Relaxed structures: Cmcm YSi(001) on Pnma YScO3(001)

4 cells of YSi(001) on 2 of YScO3(001), with [1-10] along [100]; the film is strained by +2.6% and −2.4% in the plane and +0.5% along its normal. The learned potential PET-MAD placed the film on the substrate, for up to three pairs of terminations. DFT then relaxed up to 6 Å on each side of the interface, with the rest of the substrate held and the rest of the film rigid, and the same atoms of each slab alone.

The strained slab of Cmcm YSi(001) alone (24 Si and 24 Y atoms), relaxed in r2SCAN+rVV10:
48
Lattice="5.7148 0 0 0 15.7767 0 0 0 23.04" pbc="T T F"
Si 1.716 0.518 6.635
Si 0.287 4.463 6.635
Si 4.573 8.407 6.635
Si 3.144 12.351 6.635
Y 2.937 3.22 6.665
Y 1.508 7.165 6.666
Y 0.079 11.109 6.665
Y 4.366 15.053 6.666
Si 3.022 1.012 8.592
Y 0.175 2.164 8.566
Si 1.593 4.956 8.592
Y 4.462 6.108 8.566
Si 0.165 8.9 8.592
Y 3.033 10.052 8.566
Si 4.451 12.845 8.592
Y 1.604 13.996 8.566
Y 3.019 3.259 10.529
Y 1.591 7.203 10.529
Y 0.162 11.147 10.529
Y 4.448 15.092 10.529
Si 1.548 0.443 10.553
Si 0.119 4.387 10.553
Si 4.406 8.331 10.553
Si 2.977 12.275 10.553
Si 3.054 1.026 12.469
Y 0.194 2.165 12.487
Si 1.625 4.97 12.469
Y 4.48 6.11 12.487
Si 0.196 8.914 12.469
Y 3.051 10.054 12.487
Si 4.483 12.858 12.469
Y 1.623 13.998 12.487
Si 1.595 0.456 14.413
Y 3.046 3.268 14.436
Si 0.166 4.4 14.413
Y 1.617 7.212 14.436
Si 4.452 8.344 14.413
Y 0.188 11.156 14.436
Si 3.024 12.288 14.413
Y 4.474 15.1 14.436
Si 2.918 0.963 16.35
Y 0.286 2.206 16.331
Si 1.49 4.908 16.35
Y 4.572 6.15 16.331
Si 0.061 8.852 16.35
Y 3.143 10.094 16.331
Si 4.347 12.796 16.35
Y 1.714 14.038 16.331
